Relaxed structures: amorphous SiO2/HfO2 with an oxide layer of 50% Pr and 50% Sc

Each slab has the added oxide between SiO2 below and HfO2 above. Learned potentials melted, quenched and relaxed it. DFT then relaxed only its middle, for up to 12 steps.

A slab (Hf24O108Pr4Sc4Si24), relaxed in r2SCAN:
164
Lattice="10.5 0 0 0 10.5 0 0 0 29" pbc="T T F"
O 0.076 7.246 5.117
O 2.615 6.814 5.293
O 7.717 6.801 5.646
O 3.907 4.44 5.697
O 5.443 2.107 5.783
O 6.523 4.466 5.834
O 1.752 9.341 5.758
O 3.986 0.092 5.943
O 5.176 6.732 5.935
Si 1.427 7.761 5.868
Si 9.23 7.217 6.046
Si 3.738 6.014 6.125
O 6.92 10.473 6.129
O 9.103 8.836 6.232
Si 5.208 3.607 6.26
Si 6.545 5.991 6.402
Si 5.449 0.635 6.463
Si 2.524 10.424 6.69
O 1.488 1.186 6.916
Si 8.323 10.082 6.899
O 9.348 0.839 7.101
O 10.342 3.313 7.13
O 9.539 5.99 7.09
O 1.266 7.563 7.485
Si 0.108 1.765 7.611
O 3.376 6.123 7.71
O 5.057 3.62 7.877
Si 10.142 4.735 7.911
O 5.37 0.556 8.082
O 6.45 5.825 8.053
O 2.964 9.984 8.209
O 7.96 9.428 8.326
O 1.083 5.178 8.521
Si 2.001 6.512 8.481
Si 5.653 4.68 8.94
Si 4.172 0.146 9.088
O 0.201 1.576 9.222
O 9.238 4.553 9.265
Si 6.938 9.802 9.593
O 5.319 9.503 9.746
O 6.599 3.781 9.881
O 4.48 5.2 9.937
O 2.361 7.151 9.885
O 9.576 6.987 10.065
O 7.246 0.765 10.24
O 3.772 1.088 10.283
O 10.248 9.655 10.266
Si 0.091 0.731 10.613
Si 9.343 5.448 10.649
O 7.66 8.715 10.611
Si 9.322 8.413 10.756
O 3.109 3.297 11.282
O 1.5 0.97 11.416
Si 6.849 4.098 11.445
Si 3.99 4.643 11.408
O 7.821 5.419 11.426
Si 2.739 7.256 11.466
O 9.413 1.209 11.602
Si 2.97 1.725 11.577
Si 7.787 1.207 11.732
O 10.362 4.975 11.742
O 4.117 8.06 11.819
O 3.009 5.736 12.049
O 7.422 2.753 12.103
O 5.443 4.51 12.18
O 1.575 8.008 12.23
O 9.302 8.178 12.324
Pr 6.329 8.02 12.562
O 7.19 0.204 12.842
O 3.521 1.314 13.027
Pr 2.765 9.553 13.407
Si 9.562 8.478 13.89
Pr 0.238 4.736 14.024
O 3.368 3.77 14.235
O 5.223 9.076 14.196
O 0.127 9.707 14.153
O 0.283 2.472 14.319
O 8.003 8.617 14.357
O 10.262 7.189 14.542
Hf 6.935 10.345 14.953
O 4.711 6.024 15.218
Hf 0.178 0.925 15.337
O 5.494 1.262 15.318
Hf 3.715 2.022 15.317
Si 3.465 4.984 15.295
O 2.734 8.297 15.258
O 2.258 0.654 15.486
O 9.231 4.896 15.643
O 1.996 5.647 15.608
O 8.727 0.426 15.745
Sc 4.54 8.06 15.918
Sc 1.023 7.678 15.956
O 6.304 9.242 16.535
O 3.636 3.999 16.676
O 0.46 9.196 17.253
O 0.324 1.288 17.44
O 3.874 1.4 17.486
O 7.519 3.744 17.471
Hf 9.109 5.021 17.54
Pr 5.717 5.158 17.521
O 7.582 6.532 17.541
O 3.812 9.273 17.547
O 0.474 3.998 17.606
O 0.437 6.569 17.596
O 3.696 6.652 17.589
Sc 9.118 0.068 17.851
O 7.272 0.976 17.868
Hf 2.044 5.226 17.917
Sc 2.086 10.415 17.871
Hf 5.479 10.495 17.93
O 8.951 8.922 18.977
Hf 0.371 2.578 19.116
Hf 7.429 2.563 19.123
Hf 3.863 2.468 19.249
O 5.531 3.548 19.157
O 2.301 3.725 19.247
Hf 7.38 7.617 19.194
Hf 0.259 7.872 19.154
Hf 3.823 7.864 19.188
O 5.723 8.912 19.186
O 9.157 3.672 19.323
O 2.031 8.926 19.324
O 2.085 1.161 19.561
O 9.226 1.177 19.579
O 2.081 6.391 19.61
O 5.605 6.419 19.585
O 9.161 6.449 19.634
O 5.425 1.061 19.681
O 0.358 2.3 21.286
O 3.849 2.3 21.285
O 7.355 2.295 21.283
O 0.361 7.547 21.267
O 3.845 7.548 21.268
O 7.355 7.542 21.265
O 0.357 5.018 21.479
O 3.857 5.019 21.479
O 7.356 5.013 21.469
O 0.359 10.272 21.469
O 3.855 10.272 21.469
O 7.357 10.268 21.462
Hf 2.107 0.891 21.766
Hf 5.607 0.885 21.761
Hf 9.108 0.885 21.762
Hf 2.106 6.135 21.757
Hf 5.607 6.129 21.753
Hf 9.107 6.129 21.752
Hf 7.357 8.794 22.848
Hf 0.356 3.548 22.873
Hf 3.856 3.549 22.872
Hf 7.356 3.546 22.869
Hf 0.358 8.795 22.853
Hf 3.855 8.797 22.854
O 5.607 2.25 23.239
O 9.106 2.248 23.241
O 2.106 2.253 23.248
O 2.105 7.503 23.232
O 5.605 7.501 23.219
O 9.108 7.498 23.22
O 2.107 4.697 23.292
O 5.61 4.695 23.291
O 9.103 4.693 23.29
O 2.107 9.945 23.285
O 5.609 9.941 23.28
O 9.105 9.938 23.278

A slab (Hf24O108Pr4Sc4Si24), relaxed in r2SCAN:
164
Lattice="10.5 0 0 0 10.5 0 0 0 29" pbc="T T F"
O 3.533 9.895 5.135
O 1.272 0.677 5.224
O 3.287 2.171 5.191
O 3.229 7.18 5.484
O 9.991 2.781 5.578
Si 2.821 0.724 5.738
O 2.45 4.68 5.702
O 9.232 0.253 5.927
O 5.011 3.895 5.878
Si 0.002 1.269 5.985
O 7.404 2.807 6.034
Si 3.462 3.5 6.098
Si 3.416 8.642 6.165
Si 2.376 6.126 6.396
Si 8.826 3.444 6.506
O 8.62 5.064 6.604
O 0.836 6.633 6.558
Si 6.089 3.212 6.882
O 1.993 8.897 6.961
O 4.726 8.61 7.099
O 7.237 9.408 7.053
Si 8.752 9.887 7.226
O 3.221 0.674 7.344
O 6.768 6.92 7.298
O 9.786 8.64 7.399
O 0.48 1.343 7.544
Si 0.744 7.982 7.488
O 5.498 1.942 7.704
O 3.233 3.182 7.697
Si 7.53 5.58 7.72
Si 6.188 8.374 7.716
O 6.457 4.384 7.933
O 3.021 6.167 7.911
O 9.069 2.975 8.048
Si 3.953 1.817 8.246
O 8.807 0.345 8.546
Si 9.789 1.639 8.605
O 1.07 7.373 9.014
O 0.764 4.749 9.202
Si 1.928 5.961 9.168
O 8.163 6.057 9.161
O 6.016 8.532 9.3
O 4.205 1.757 9.83
O 10.433 2.124 9.988
O 6.477 0.414 10.332
O 6.744 2.974 10.259
Si 0.091 3.726 10.295
O 2.832 5.558 10.477
Si 5.671 1.795 10.592
Si 6.063 9.383 10.665
O 9.167 4.196 10.895
Sc 8.004 6.724 11.063
Si 7.615 3.844 11.341
O 4.649 9.531 11.424
O 1.225 3.654 11.476
O 7.104 8.567 11.576
O 6.941 5.253 11.667
Si 2.291 4.867 11.872
O 2.561 0.705 12.051
O 2.468 8.444 12.072
O 5.289 1.974 12.16
Si 3.321 9.826 12.297
O 1.385 6.072 12.468
O 7.695 2.901 12.678
O 3.143 4.051 12.96
O 8.889 7.144 12.971
Sc 1.91 2.304 13.123
Si 2.013 7.382 13.182
Si 6.391 2.186 13.343
O 3.77 9.703 13.89
O 6.77 0.735 13.973
O 0.764 8.096 13.994
Pr 6.895 8.736 14.041
O 0.381 3.168 14.199
O 5.812 6.92 14.229
Si 9.726 7.494 14.28
O 2.919 6.889 14.425
O 1.651 0.747 14.557
O 5.775 2.969 14.615
O 9.089 8.792 15.037
Pr 4.944 5.236 15.149
Si 2.937 10.414 15.107
O 10.186 6.274 15.307
Pr 9.96 0.742 15.592
O 3.972 1.054 15.649
Hf 0.226 4.161 15.891
Sc 1.536 7.233 15.887
Hf 6.069 1.212 15.964
O 8.045 2.009 16.245
O 2.342 9.32 16.198
O 6.774 9.917 16.412
O 1.876 5.189 16.453
O 6.776 5.382 16.559
O 0.7 2.426 16.683
Pr 2.931 2.156 17.633
O 9.505 4.289 17.723
O 9.383 0.254 17.836
O 5.81 2.04 17.79
O 4.12 4.327 17.843
O 1.165 7.466 17.851
O 4.046 0.022 18.012
Hf 7.845 5.59 18.092
O 3.689 7.345 18.089
O 8.743 7.438 18.068
Sc 7.833 9.31 18.111
Hf 7.985 2.116 18.246
Hf 2.529 9.193 18.392
Hf 2.51 5.593 18.453
O 1.561 0.537 18.565
O 1.706 3.698 18.926
O 7.242 3.74 19.113
O 6.186 8.887 19.133
O 7.238 0.611 19.267
O 6.255 5.943 19.313
Hf 5.257 0.339 19.509
Hf 5.255 3.996 19.459
Hf 10.278 7.445 19.512
Hf 10.416 0.229 19.603
Hf 10.431 4.104 19.625
Hf 5.002 7.421 19.619
O 1.062 5.865 19.832
O 1.08 9.008 19.843
O 9.512 2.189 19.872
O 4.239 2.19 19.962
O 9.084 9.169 20.044
O 3.849 5.579 20.091
O 9.093 5.683 20.063
O 3.819 9.184 20.105
O 5.076 0.424 21.709
O 10.328 0.415 21.723
O 5.077 3.922 21.709
O 10.33 3.916 21.726
O 5.078 7.423 21.706
O 10.329 7.419 21.726
O 2.549 0.419 21.904
O 7.802 0.428 21.916
O 2.552 3.922 21.907
O 7.803 3.925 21.914
O 2.549 7.421 21.903
O 7.806 7.426 21.915
Hf 3.669 2.171 22.19
Hf 8.92 2.174 22.21
Hf 3.668 5.674 22.19
Hf 8.92 5.674 22.21
Hf 3.668 9.171 22.188
Hf 8.92 9.177 22.209
Hf 1.087 0.417 23.303
Hf 6.328 0.427 23.298
Hf 1.089 3.918 23.305
Hf 6.33 3.925 23.297
Hf 1.088 7.419 23.305
Hf 6.33 7.426 23.294
O 2.239 2.168 23.722
O 5.039 2.178 23.666
O 7.48 2.178 23.732
O 10.297 2.168 23.678
O 2.235 5.673 23.722
O 5.037 5.679 23.664
O 7.477 5.676 23.727
O 10.293 5.667 23.683
O 2.237 9.166 23.722
O 5.037 9.176 23.662
O 7.477 9.178 23.728
O 10.293 9.175 23.682

A slab (Hf24O108Pr4Sc4Si24), relaxed in r2SCAN:
164
Lattice="10.5 0 0 0 10.5 0 0 0 29" pbc="T T F"
O 6.418 1.572 5.372
O 6.151 4.342 5.398
O 4.098 6.416 5.373
O 1.29 6.825 5.417
O 8.534 3.008 5.545
O 9.166 7.465 5.517
O 7.341 9.453 5.678
O 0.769 2.7 5.944
Si 6.956 3.012 5.941
O 6.619 6.899 5.949
O 4.811 10.078 5.937
O 10.021 4.987 6.007
Si 5.498 5.743 6.005
Si 6.309 0.128 6.131
Si 10.364 6.546 6.147
Si 2.75 7.057 6.112
Si 7.791 7.989 6.232
O 2.774 8.665 6.343
O 2.642 0.963 6.402
Si 9.867 3.431 6.352
Si 3.431 10.082 6.766
Si 2.055 2.389 6.9
O 3.116 3.634 6.92
O 5.06 5.32 7.511
O 2.64 6.227 7.506
O 6.863 2.955 7.574
O 6.517 0.387 7.716
O 10.346 6.828 7.758
O 8.091 8.083 7.839
O 9.66 3.035 7.927
Si 3.524 4.917 7.865
O 3.594 10.123 8.372
O 1.585 2.335 8.458
Si 6.589 1.735 8.602
Si 9.029 7.041 8.678
O 8.13 5.674 8.852
Si 0.209 2.887 9.111
O 5.181 1.414 9.421
O 3.406 4.773 9.495
Si 4.304 0.092 9.716
O 0.356 4.393 9.759
O 7.453 2.219 9.935
O 10.27 1.722 10.145
O 9.625 7.751 10.072
O 4.96 9.245 10.392
O 5.457 3.753 10.667
Si 4.443 4.97 10.698
O 3.232 0.62 10.796
O 5.096 6.475 10.826
O 8.773 10.153 10.815
O 7.151 8.132 11.094
Si 8.714 8.518 11.112
Si 10.074 0.564 11.213
Si 6.626 2.78 11.243
Si 5.549 8.011 11.236
Si 0.386 4.712 11.324
O 0.889 10.057 11.399
O 0.997 3.373 11.925
Si 2.36 0.056 11.989
O 1.39 5.881 12.012
O 9.506 5.141 12.057
O 6.364 1.548 12.223
O 3.791 4.824 12.248
O 7.233 3.947 12.306
O 9.82 1.081 12.719
O 9.163 8.478 12.667
O 2.911 9.21 12.711
O 5.289 8.057 12.857
Si 8.543 4.415 13.13
Si 2.441 5.204 13.121
O 2.169 1.136 13.151
Pr 7.583 10.465 13.235
Pr 0.844 8.13 13.404
Hf 0.787 2.435 13.66
Pr 5.67 5.859 13.662
O 9.28 3.225 13.927
O 2.839 6.515 14.024
O 1.934 4.123 14.196
O 7.951 5.523 14.185
Hf 4.038 9.176 14.521
O 5.79 10.096 14.604
O 1.875 9.051 15.203
O 8.472 0.199 15.546
O 0.506 1.579 15.497
O 4.876 4.789 15.488
O 9.291 8.002 15.498
O 3.654 0.351 15.711
O 4.675 7.612 15.692
Sc 9.11 2.484 15.942
Sc 8.801 6.042 16.03
Sc 3.367 6.086 16.029
O 9.886 4.402 16.151
O 7.114 2.856 16.317
Si 8.676 9.273 16.32
Hf 1.837 0.34 16.423
Pr 5.842 0.697 16.72
O 7.231 8.978 17.048
Hf 5.912 4.184 17.213
O 7.12 6.044 17.183
O 1.865 6.344 17.429
O 4.757 2.668 17.741
O 9.652 9.393 17.653
O 4.517 5.916 17.792
O 2.173 1.611 17.915
O 9.625 2.504 17.867
O 9.699 6.194 17.945
Hf 5.724 7.659 17.857
O 4.711 9.378 17.869
Sc 0.209 4.255 18.026
O 1.814 9.444 17.962
Hf 0.609 7.804 18.289
O 7.229 0.732 18.792
O 7.173 4.123 18.954
O 1.974 4.167 19
Hf 3.351 2.533 19.2
Hf 8.352 2.339 19.34
Hf 3.096 5.858 19.314
Hf 8.211 5.891 19.305
O 7.151 7.689 19.33
Hf 3.317 9.354 19.322
Hf 8.348 9.553 19.318
O 1.935 7.606 19.708
O 4.471 7.65 19.705
O 4.092 0.691 19.82
O 9.591 4.287 19.795
O 9.694 7.88 19.81
O 9.514 0.655 19.883
O 4.354 4.29 19.863
O 3.172 2.466 21.439
O 8.422 2.466 21.442
O 3.172 5.968 21.439
O 8.422 5.967 21.441
O 3.173 9.466 21.439
O 8.423 9.464 21.441
O 0.45 2.463 21.641
O 5.701 2.465 21.637
O 0.45 5.963 21.64
O 5.701 5.964 21.636
O 0.451 9.463 21.638
O 5.701 9.466 21.636
Hf 4.59 0.716 21.923
Hf 9.84 0.711 21.926
Hf 4.589 4.216 21.922
Hf 9.838 4.212 21.927
Hf 4.588 7.715 21.921
Hf 9.838 7.712 21.927
Hf 1.926 2.463 23.026
Hf 7.175 2.464 23.027
Hf 1.926 5.962 23.026
Hf 7.175 5.964 23.026
Hf 1.927 9.461 23.025
Hf 7.174 9.464 23.026
O 3.223 0.715 23.395
O 6.03 0.716 23.448
O 8.472 0.713 23.399
O 3.221 4.215 23.394
O 6.03 4.216 23.45
O 8.471 4.216 23.4
O 3.222 7.715 23.397
O 6.03 7.715 23.448
O 8.471 7.715 23.401
O 0.781 0.712 23.451
O 0.78 4.213 23.454
O 0.782 7.713 23.451

A slab (Hf24O108Pr4Sc4Si24), relaxed in r2SCAN:
164
Lattice="10.5 0 0 0 10.5 0 0 0 29" pbc="T T F"
O 2.559 4.74 5.192
O 4.433 6.752 5.206
O 5.259 4.156 5.262
O 10.474 4.151 5.529
Si 4.066 5.213 5.64
O 2.59 8.597 5.639
O 5.955 1.586 5.747
O 5.133 9.379 5.702
O 7.864 3.404 5.94
O 10.284 9.016 5.917
Si 4.122 8.143 6.045
Si 6.244 3.152 6.126
Si 1.242 4.993 6.144
O 0.971 6.608 6.175
O 7.634 10.082 6.203
Si 1.165 8.214 6.347
Si 6.064 0.06 6.36
Si 9.262 3.897 6.604
Si 8.955 9.348 6.843
O 3.843 5.244 7.239
O 9.126 5.378 7.246
O 8.441 7.936 7.417
O 4.256 7.725 7.644
O 5.896 3.523 7.672
O 1.379 4.453 7.696
O 9.848 2.943 7.819
O 5.434 0.229 7.86
O 1.408 8.662 7.88
O 6.817 6.023 8.02
Si 8.358 6.497 8.096
O 9.446 10.3 8.057
Si 3.867 6.323 8.433
Si 6.134 4.733 8.734
Si 0.545 3.571 8.793
O 2.48 6.585 9.214
Si 1.692 8.009 9.317
Si 8.698 0.262 9.424
Si 5.808 0.412 9.425
O 4.834 5.499 9.483
O 8.546 1.842 9.6
O 7.218 10.087 9.565
O 1.538 2.607 9.688
O 8.714 6.497 9.692
O 7.158 4.154 9.829
O 6.049 1.9 10.029
O 10.423 4.252 10.126
O 0.271 7.906 10.062
O 4.533 10.449 10.303
Si 7.429 2.68 10.441
O 2.55 8.855 10.386
O 9.639 10.284 10.643
Si 1.021 3.413 11.078
Si 10.098 8.859 11.169
Si 8.707 6.427 11.351
O 2.067 4.446 11.727
O 7.215 6.055 11.791
O 8.898 8.049 11.847
Si 4.381 0.404 11.853
O 7.895 2.744 11.957
Si 2.313 8.675 11.995
O 0.48 2.447 12.249
Sc 3.659 5.606 12.191
O 9.779 5.655 12.24
O 3.712 1.804 12.348
O 0.753 9.258 12.307
O 5.882 0.231 12.404
O 2.355 7.179 12.499
O 3.263 9.881 12.555
O 5.339 4.318 12.679
Si 6.225 5.708 12.999
O 5.049 6.802 13.012
Sc 1.775 1.054 13.279
Sc 8.926 2.386 13.587
Si 6.511 0.558 13.849
O 8.135 0.476 13.862
Pr 0.841 5.356 13.88
Hf 4.354 3.047 14.08
O 3.224 4.808 14.077
O 6.099 2.042 14.348
O 6.97 5.594 14.432
O 10.488 1.428 14.513
Pr 9.783 9.388 14.644
O 1.539 10.116 14.675
O 2.854 1.822 14.842
O 5.92 9.882 14.776
O 9.133 3.893 15.12
O 9.748 7.047 15.197
O 1.957 6.699 15.439
Sc 3.563 5.802 15.845
O 1.151 3.625 15.889
Hf 8.212 5.958 15.884
Hf 1.226 1.077 16.089
O 4.543 3.671 16.07
O 7.497 7.859 16.32
Si 10.152 3.641 16.422
Hf 5.878 9.137 16.512
O 4.55 7.579 16.652
O 0.223 9.92 16.784
Pr 0.958 7.722 17.229
O 9.978 2.233 17.28
O 9.732 4.979 17.283
O 4.975 0.173 17.429
Hf 4.379 2.231 17.442
O 7.057 5.821 17.631
O 2.533 1.269 17.713
O 2.817 5.96 17.859
O 7.419 9.754 17.892
O 6.177 2.213 18.345
O 9.541 7.289 18.355
Hf 7.627 7.673 18.435
Hf 4.047 7.508 18.627
O 2.566 8.828 18.776
O 3.881 3.517 18.881
O 5.719 8.465 19.04
Hf 6.327 0.354 19.187
Hf 9.733 2.169 19.328
Pr 6.274 4.385 19.349
Hf 2.59 0.191 19.444
O 0.689 3.775 19.387
Hf 9.729 5.425 19.404
O 8.544 3.737 19.465
Hf 2.466 4.776 19.513
O 4.389 0.864 19.941
O 8.076 1.093 19.94
O 1.025 6.289 19.931
O 0.884 1.06 19.965
O 4.329 6.074 19.966
O 7.897 6.335 20.01
O 2.694 5.023 21.611
O 6.196 5.024 21.611
O 9.697 5.023 21.61
O 2.696 10.272 21.612
O 6.194 10.273 21.612
O 9.697 10.273 21.613
O 2.696 2.298 21.805
O 6.196 2.299 21.807
O 9.693 2.299 21.804
O 2.695 7.55 21.803
O 6.195 7.55 21.806
O 9.695 7.549 21.804
Hf 0.944 1.184 22.094
Hf 4.445 1.183 22.095
Hf 7.944 1.184 22.096
Hf 0.944 6.434 22.093
Hf 4.444 6.435 22.093
Hf 7.944 6.435 22.094
Hf 2.696 3.769 23.194
Hf 6.196 3.77 23.194
Hf 9.695 3.77 23.194
Hf 2.695 9.019 23.195
Hf 6.196 9.02 23.196
Hf 9.696 9.02 23.196
O 0.944 2.623 23.617
O 4.445 2.623 23.62
O 7.944 2.622 23.622
O 0.944 5.064 23.567
O 4.444 5.064 23.567
O 7.947 5.063 23.567
O 0.946 7.872 23.619
O 4.444 7.872 23.619
O 7.946 7.871 23.621
O 0.946 10.314 23.57
O 4.445 10.313 23.57
O 7.945 10.312 23.57

A slab (Hf24O108Pr4Sc4Si24), relaxed in r2SCAN:
164
Lattice="10.5 0 0 0 10.5 0 0 0 29" pbc="T T F"
O 8.712 0.802 5.171
O 3.571 0.845 5.338
O 0.924 1.578 5.286
O 3.072 6.178 5.327
O 9.361 3.34 5.413
O 2.744 3.464 5.427
O 8.337 8.736 5.612
O 6.132 10.405 5.569
O 0.664 5.128 5.734
Si 9.87 1.815 5.751
O 8.807 6.131 5.822
O 4.128 8.732 5.797
Si 2.43 1.911 5.855
Si 7.721 10.218 5.915
Si 2.249 4.91 5.975
Si 4.583 10.281 6.096
Si 9.651 4.77 6.157
Si 3.612 7.319 6.383
Si 8.448 7.494 6.653
O 4.711 6.505 7.261
O 7.008 7.413 7.347
O 9.931 1.533 7.354
O 2.352 7.602 7.393
O 2.51 1.845 7.482
O 7.852 10.403 7.527
O 2.392 4.998 7.6
O 4.439 0.126 7.699
O 9.295 4.494 7.729
O 9.434 7.773 7.931
O 7.606 2.42 8.023
O 6.715 4.896 8.111
Si 6.062 6.389 8.122
Si 8.604 1.15 8.208
Si 2.115 6.365 8.432
Si 3.667 1.329 8.501
Si 7.96 3.932 8.482
O 4.771 2.489 8.877
O 0.704 6.437 9.152
Si 9.912 7.349 9.409
O 3.141 6.465 9.639
O 9.074 0.715 9.667
O 5.739 6.797 9.657
O 2.986 0.959 9.909
O 8.318 3.86 10.045
O 10.167 8.745 10.158
Si 4.991 3.115 10.345
O 9.001 6.368 10.319
Si 4.453 6.285 10.54
O 4.693 4.63 10.563
Si 9.814 10.221 10.722
O 0.722 0.373 11.126
Si 8.888 4.948 11.117
Si 2.13 1.142 11.296
O 5.434 2.23 11.512
O 1.709 2.71 11.541
O 10.242 4.421 11.853
O 4.148 6.96 11.924
O 8.78 10.084 11.922
O 7.683 5.082 12.164
O 2.959 0.615 12.565
Si 0.739 3.408 12.683
Sc 2.667 7.836 13.053
O 1.077 9.047 13.294
O 6.578 9.509 13.334
Si 8.009 10.269 13.325
O 10.46 2.304 13.607
Si 7.762 5.78 13.626
Pr 5.111 1.233 13.669
O 7.613 1.307 13.67
O 1.708 4.188 13.729
O 8.978 6.783 13.694
O 6.311 6.375 14.028
O 1.6 6.771 14.329
Sc 10.432 7.851 14.405
Pr 1.265 0.512 14.461
O 3.765 8.41 14.52
O 9.093 9.746 14.455
O 7.8 4.557 14.73
Sc 5.741 8.368 14.793
O 2.846 2.208 15.032
Si 2.441 3.766 15.147
O 3.771 4.716 15.346
Pr 8.616 2.471 15.392
O 5.859 2.707 15.531
Hf 5.852 4.89 15.55
O 5.222 10.469 15.583
O 5.231 6.777 16.186
Pr 2.915 6.91 16.19
O 10.419 0.755 16.435
O 1.469 4.205 16.445
O 0.094 8.304 16.45
O 7.143 8.483 16.437
Sc 8.718 9.727 16.458
O 7.626 0.904 16.84
Hf 5.619 1.223 16.991
O 6.729 4.787 17.314
O 4.009 8.588 17.607
Hf 5.869 7.835 17.874
O 3.798 0.949 17.98
O 9.621 2.807 18.062
O 9.976 6.016 18.193
O 5.152 3.075 18.251
Hf 0.65 4.217 18.325
Hf 0.312 0.841 18.4
Hf 0.369 8.025 18.419
O 2.043 6.942 18.539
O 9.276 9.646 18.465
O 5.02 5.964 18.567
Si 5.855 4.503 18.74
O 5.977 9.752 18.737
O 1.626 2.262 18.759
O 1.566 9.742 18.836
Hf 3.714 9.785 19.206
O 2.299 4.472 19.432
O 7.357 7.623 19.351
Hf 3.544 2.57 19.484
O 7.222 1.203 19.745
O 7.253 4.439 19.679
Hf 8.663 6.12 19.736
Hf 8.487 2.68 19.782
Hf 3.436 6.137 19.791
Hf 7.743 9.806 19.793
O 9.82 1.083 20.18
O 4.696 4.342 20.212
O 9.865 4.367 20.193
O 9.914 7.714 20.211
O 4.338 7.961 20.197
O 4.335 0.93 20.322
O 3.336 2.654 21.841
O 8.591 2.672 21.84
O 3.342 6.143 21.847
O 8.594 6.171 21.839
O 3.335 9.666 21.85
O 8.588 9.66 21.848
O 0.613 2.665 22.042
O 5.865 2.663 22.028
O 0.621 6.166 22.039
O 5.867 6.159 22.03
O 5.86 9.664 22.044
O 0.614 9.662 22.055
Hf 4.744 0.914 22.331
Hf 10.002 0.915 22.333
Hf 4.745 4.409 22.325
Hf 10.001 4.417 22.326
Hf 4.753 7.908 22.328
Hf 10.001 7.912 22.338
Hf 2.085 2.661 23.429
Hf 7.329 2.667 23.421
Hf 2.084 6.157 23.431
Hf 7.335 6.162 23.421
Hf 2.086 9.661 23.438
Hf 7.332 9.664 23.429
O 3.375 0.914 23.807
O 8.621 0.921 23.795
O 3.375 4.4 23.801
O 6.18 4.413 23.85
O 8.622 4.421 23.791
O 3.377 7.904 23.795
O 8.624 7.913 23.804
O 0.934 0.915 23.863
O 6.182 0.92 23.854
O 0.932 4.415 23.859
O 0.936 7.907 23.868
O 6.186 7.91 23.852

A slab (Hf24O108Pr4Sc4Si24), relaxed in r2SCAN:
164
Lattice="10.5 0 0 0 10.5 0 0 0 29" pbc="T T F"
O 4.519 5.859 5.108
O 6.736 7.377 5.247
O 4.384 8.617 5.21
O 4.951 3.143 5.443
O 5.227 0.574 5.645
O 8.844 5.83 5.585
Si 5.155 7.275 5.631
O 8.979 3.137 5.784
O 2.621 10.382 5.897
O 0.638 4.596 6.042
Si 4.517 4.554 6.099
Si 4.161 9.939 6.116
Si 8.043 7.101 6.182
O 9.036 8.365 6.244
O 8.569 0.456 6.291
Si 9.541 4.578 6.301
O 1.422 2.11 6.352
Si 5.426 1.963 6.46
Si 8.461 1.982 6.806
O 3.075 4.313 6.793
Si 1.598 0.597 6.933
Si 1.624 3.633 6.906
O 6.899 2.22 7.025
Si 9.264 9.726 7.08
O 0.322 10.137 7.125
O 5.689 4.797 7.206
O 5.017 7.252 7.258
O 7.51 6.721 7.68
O 4.508 1.939 7.814
O 4.37 9.854 7.756
O 9.303 4.631 7.935
Si 6.006 6.187 7.978
O 9.339 2.092 8.188
O 2.257 0.732 8.411
O 1.1 3.578 8.459
O 8.564 9.489 8.548
Si 3.866 0.668 8.597
Si 10.008 3.449 8.82
O 5.794 6.071 9.565
O 4.275 0.584 10.132
Si 8.722 9.714 10.129
O 9.537 3.377 10.354
O 8.597 0.781 10.567
O 7.521 8.836 10.72
O 10.127 9.088 10.701
Si 5.402 6.034 11.123
Si 8.966 2.177 11.304
O 3.819 6.267 11.302
O 1.704 7.606 11.602
O 5.838 4.59 11.717
Si 0.626 8.755 11.914
O 5.958 7.289 11.982
O 7.672 2.702 12.136
Si 7.363 8.073 12.144
Pr 4.196 0.461 12.317
O 10.234 1.871 12.26
O 8.427 6.831 12.333
O 1.41 10.148 12.27
Si 2.86 6.832 12.462
Si 6.389 3.508 12.789
Si 0.925 1.089 12.989
O 2.383 1.79 12.972
O 5.177 2.47 13.224
O 2.418 5.486 13.246
O 10.373 8.235 13.28
O 7.543 9.156 13.282
O 10.297 5.423 13.475
Si 9.477 6.829 13.552
O 3.394 7.925 13.57
O 6.888 4.263 14.134
Si 1.207 5.192 14.325
O 4.953 9.756 14.259
O 0.35 0.65 14.423
Sc 3.254 2.991 14.521
O 1.435 3.671 14.746
Si 4.503 8.277 14.813
O 8.925 7.045 15.047
Pr 8.861 9.77 15.035
O 5.416 6.993 15.058
O 7.937 1.547 15.183
Sc 8.484 3.408 15.245
O 1.264 6.334 15.451
O 3.5 1.399 15.572
Pr 1.996 10.119 15.682
Sc 5.783 5.217 15.842
Pr 5.804 0.899 15.921
O 4.121 4.101 16.073
O 3.746 8.695 16.238
O 9.921 4.416 16.362
O 7.058 9.495 16.397
O 0.131 8.86 16.474
O 7.28 4.103 16.604
Sc 10.188 6.556 16.566
O 5.511 5.131 18.024
O 1.902 10.468 17.979
O 8.843 2.43 18.146
O 5.462 2.509 18.125
O 1.968 2.819 18.097
Hf 0.044 3.704 18.126
Hf 3.846 3.762 18.121
O 8.881 7.605 18.077
O 5.322 10.4 18.077
O 8.961 10.207 18.249
O 5.414 7.857 18.258
O 1.971 7.965 18.301
Hf 7.133 9.151 18.326
O 0.867 5.523 18.425
Hf 3.733 9.073 18.426
Hf 0.182 9.15 18.483
Hf 7.214 3.87 18.611
O 9.026 4.814 18.933
O 3.506 5.313 19.455
Hf 1.933 1.336 19.64
Hf 5.363 1.191 19.726
Hf 8.914 1.16 19.707
Hf 5.321 6.448 19.653
Hf 1.936 6.585 19.69
O 7.106 0.08 19.85
Hf 8.705 6.562 19.78
O 0.259 0.114 19.944
O 3.599 0.051 19.896
O 6.978 5.359 20.035
O 3.697 2.614 20.079
O 0.183 2.655 20.099
O 0.078 7.696 20.132
O 7.149 7.867 20.139
O 7.127 2.562 20.201
O 3.683 7.82 20.163
O 1.895 1.438 21.837
O 5.387 1.436 21.838
O 8.882 1.436 21.839
O 1.891 6.695 21.812
O 5.385 6.69 21.816
O 8.883 6.691 21.813
O 1.891 3.965 22.022
O 5.387 3.963 22.032
O 8.887 3.962 22.027
O 1.894 9.222 22.01
O 5.396 9.22 22.013
O 8.891 9.22 22.011
Hf 3.639 2.847 22.324
Hf 7.136 2.849 22.325
Hf 0.14 2.85 22.319
Hf 0.142 8.105 22.29
Hf 3.643 8.102 22.292
Hf 7.142 8.101 22.294
Hf 1.894 0.181 23.414
Hf 5.394 0.181 23.417
Hf 8.892 0.18 23.416
Hf 1.89 5.443 23.401
Hf 5.387 5.443 23.408
Hf 8.889 5.443 23.403
O 0.141 1.476 23.789
O 3.641 1.475 23.799
O 7.136 1.477 23.8
O 0.141 4.295 23.837
O 3.635 4.293 23.844
O 7.139 4.295 23.843
O 0.138 6.735 23.762
O 3.636 6.735 23.769
O 7.136 6.735 23.771
O 0.143 9.533 23.828
O 3.645 9.531 23.828
O 7.146 9.532 23.834
